Relaxed crystal structures

Ba2ZnH2O2 (I4/mmm), relaxed in HSE06:
{"group": "I4/mmm", "cell": {"a": 4.103, "c": 13.961}, "sites": [["Ba", "4e", 0, 0, 0.3763], ["Zn", "2a", 0, 0, 0], ["O", "4c", 0, 0.5, 0], ["H", "4e", 0, 0, 0.1682]]}

Ba2CaH2O2 (I4/mmm), relaxed in HSE06:
{"group": "I4/mmm", "cell": {"a": 4.456, "c": 13.716}, "sites": [["Ba", "4e", 0, 0, 0.3782], ["Ca", "2a", 0, 0, 0], ["O", "4c", 0, 0.5, 0], ["H", "4e", 0, 0, 0.179]]}

Ra2CaH2O2 (I4/mmm), relaxed in HSE06:
{"group": "I4/mmm", "cell": {"a": 4.501, "c": 14.228}, "sites": [["Ra", "4e", 0, 0, 0.3773], ["Ca", "2a", 0, 0, 0], ["O", "4c", 0, 0.5, 0], ["H", "4e", 0, 0, 0.1745]]}

Ra2MgH2O2 (I4/mmm), relaxed in HSE06:
{"group": "I4/mmm", "cell": {"a": 4.164, "c": 14.39}, "sites": [["Ra", "4e", 0, 0, 0.3754], ["Mg", "2a", 0, 0, 0], ["O", "4c", 0, 0.5, 0], ["H", "4e", 0, 0, 0.1619]]}

Ba2MgH2O2 (I4/mmm), relaxed in HSE06:
{"group": "I4/mmm", "cell": {"a": 3.991, "c": 13.377}, "sites": [["Ba", "4e", 0, 0, 0.3499], ["Mg", "2a", 0, 0, 0], ["H", "4c", 0, 0.5, 0], ["O", "4e", 0, 0, 0.1544]]}

Ba2MgH2S2 (I4/mmm), relaxed in HSE06:
{"group": "I4/mmm", "cell": {"a": 4.41, "c": 15.567}, "sites": [["Ba", "4e", 0, 0, 0.3617], ["Mg", "2a", 0, 0, 0], ["H", "4c", 0, 0.5, 0], ["S", "4e", 0, 0, 0.1593]]}

Sr2MgH2S2 (I4/mmm), relaxed in HSE06:
{"group": "I4/mmm", "cell": {"a": 4.175, "c": 15.35}, "sites": [["Sr", "4e", 0, 0, 0.3579], ["Mg", "2a", 0, 0, 0], ["H", "4c", 0, 0.5, 0], ["S", "4e", 0, 0, 0.1621]]}

Ra2MgH2S2 (I4/mmm), relaxed in HSE06:
{"group": "I4/mmm", "cell": {"a": 4.537, "c": 15.787}, "sites": [["Ra", "4e", 0, 0, 0.3629], ["Mg", "2a", 0, 0, 0], ["H", "4c", 0, 0.5, 0], ["S", "4e", 0, 0, 0.1572]]}

Ba2MgH2Se2 (I4/mmm), relaxed in HSE06:
{"group": "I4/mmm", "cell": {"a": 4.527, "c": 16.093}, "sites": [["Ba", "4e", 0, 0, 0.3655], ["Mg", "2a", 0, 0, 0], ["H", "4c", 0, 0.5, 0], ["Se", "4e", 0, 0, 0.1612]]}

Ra2MgH2S2 (P-4m2), relaxed in HSE06:
{"group": "P-4m2", "cell": {"a": 4.172, "c": 9.643}, "sites": [["Mg", "1a", 0, 0, 0], ["S", "2g", 0, 0.5, 0.1482], ["Ra", "2g", 0, 0.5, 0.6776], ["H", "1c", 0.5, 0.5, 0.5], ["H", "1d", 0, 0, 0.5]]}

Ra2MgH2S2 (Pnma), relaxed in HSE06:
{"group": "Pnma", "cell": {"a": 9.358, "b": 6.416, "c": 11.585}, "sites": [["Ra", "4c", 0.6498, 0.25, 0.4387], ["Ra", "4c", 1.0211, 0.25, 0.6773], ["Mg", "4c", 0.2386, 0.25, 0.394], ["S", "4c", 0.982, 0.25, 0.3777], ["S", "4c", 0.3514, 0.25, 0.5844], ["H", "8d", 0.2918, -0.0212, 0.3485]]}
